Relaxed structures: Ni(001) on CaF2(111) (fluorite structure)

The metal film is strained to fit the substrate, and the learned potential PET-MAD placed it. DFT then relaxed the substrate's upper half and the film's two nearest planes, with the rest of the film rigid.

The substrate's slab alone (21 Ca and 42 F atoms), relaxed in r2SCAN+rVV10:
63
Lattice="-9.5745 3.3167 0 -7.6596 -6.6334 0 0 0 26.3106" pbc="T T F"
F -11.485 -4.422 5.5
F -7.655 -4.422 5.5
F -13.4 -1.105 5.5
F -9.57 -1.105 5.5
F -5.74 -1.105 5.5
F -1.91 -1.105 5.5
F -7.655 2.212 5.5
Ca -9.573 -5.53 6.313
Ca -15.318 -2.213 6.313
Ca -11.488 -2.213 6.313
Ca -7.658 -2.213 6.313
Ca -3.828 -2.213 6.313
Ca -9.573 1.104 6.313
Ca -5.743 1.104 6.313
F -13.402 -3.317 7.116
F -9.572 -3.317 7.116
F -5.742 -3.317 7.116
F -11.487 0 7.116
F -7.657 0 7.116
F -3.827 0 7.116
F -9.572 3.316 7.116
F -9.574 -5.528 8.659
F -15.319 -2.211 8.659
F -11.489 -2.211 8.659
F -7.659 -2.211 8.659
F -3.829 -2.211 8.659
F -9.574 1.105 8.659
F -5.744 1.105 8.659
Ca -13.404 -3.317 9.454
Ca -9.575 -3.317 9.454
Ca -5.745 -3.317 9.454
Ca -11.489 0 9.454
Ca -7.66 0 9.454
Ca -3.83 0 9.454
Ca 0 0 9.454
F -11.489 -4.422 10.252
F -7.66 -4.422 10.252
F -13.404 -1.105 10.252
F -9.575 -1.105 10.252
F -5.745 -1.105 10.252
F -1.915 -1.105 10.252
F -7.66 2.211 10.252
F -13.406 -3.319 11.797
F -9.576 -3.319 11.797
F -5.746 -3.319 11.797
F -11.491 -0.003 11.797
F -7.661 -0.003 11.797
F -3.831 -0.003 11.797
F -0.002 -0.003 11.797
Ca -11.494 -4.424 12.597
Ca -7.664 -4.424 12.597
Ca -13.409 -1.107 12.597
Ca -9.579 -1.107 12.597
Ca -5.749 -1.107 12.597
Ca -1.919 -1.107 12.597
Ca -7.664 2.21 12.597
F -9.578 -5.53 13.413
F -15.323 -2.214 13.413
F -11.493 -2.214 13.413
F -7.663 -2.214 13.413
F -3.833 -2.214 13.413
F -9.578 1.103 13.413
F -5.748 1.103 13.413

The strained film alone (60 Ni atoms), relaxed in r2SCAN+rVV10:
60
Lattice="-9.5745 3.3167 0 -7.6596 -6.6334 0 0 0 26.3106" pbc="T T F"
Ni -8.851 -4.573 15.703
Ni -12.043 -3.467 15.703
Ni -6.681 -3.467 15.703
Ni -15.234 -2.362 15.703
Ni -9.872 -2.362 15.703
Ni -4.511 -2.362 15.703
Ni -13.064 -1.256 15.703
Ni -7.702 -1.256 15.703
Ni -2.34 -1.256 15.703
Ni -10.894 -0.151 15.703
Ni -5.532 -0.151 15.703
Ni -8.724 0.955 15.703
Ni -3.362 0.955 15.703
Ni -6.553 2.06 15.703
Ni -9.745 3.166 15.703
Ni -7.255 -5.126 17.393
Ni -10.447 -4.02 17.393
Ni -5.085 -4.02 17.393
Ni -13.638 -2.915 17.393
Ni -8.277 -2.915 17.393
Ni -11.468 -1.809 17.393
Ni -6.106 -1.809 17.393
Ni -9.298 -0.704 17.393
Ni -3.936 -0.703 17.393
Ni -12.489 0.402 17.393
Ni -7.128 0.402 17.393
Ni -1.766 0.402 17.393
Ni -10.319 1.508 17.393
Ni -4.957 1.508 17.393
Ni -8.149 2.613 17.393
Ni -8.852 -4.574 19.173
Ni -12.043 -3.468 19.173
Ni -6.682 -3.468 19.173
Ni -15.235 -2.363 19.173
Ni -9.873 -2.363 19.173
Ni -4.511 -2.363 19.173
Ni -13.065 -1.257 19.173
Ni -7.703 -1.257 19.173
Ni -2.341 -1.257 19.173
Ni -10.895 -0.152 19.173
Ni -5.533 -0.151 19.173
Ni -8.724 0.954 19.173
Ni -3.362 0.954 19.173
Ni -6.554 2.06 19.173
Ni -9.746 3.165 19.173
Ni -7.256 -5.127 20.906
Ni -10.448 -4.021 20.906
Ni -5.086 -4.021 20.906
Ni -13.639 -2.915 20.906
Ni -8.277 -2.915 20.906
Ni -11.469 -1.81 20.906
Ni -6.107 -1.81 20.906
Ni -9.299 -0.704 20.906
Ni -3.937 -0.704 20.906
Ni -12.49 0.401 20.906
Ni -7.128 0.401 20.906
Ni -1.767 0.401 20.906
Ni -10.32 1.507 20.906
Ni -4.958 1.507 20.906
Ni -8.15 2.613 20.906
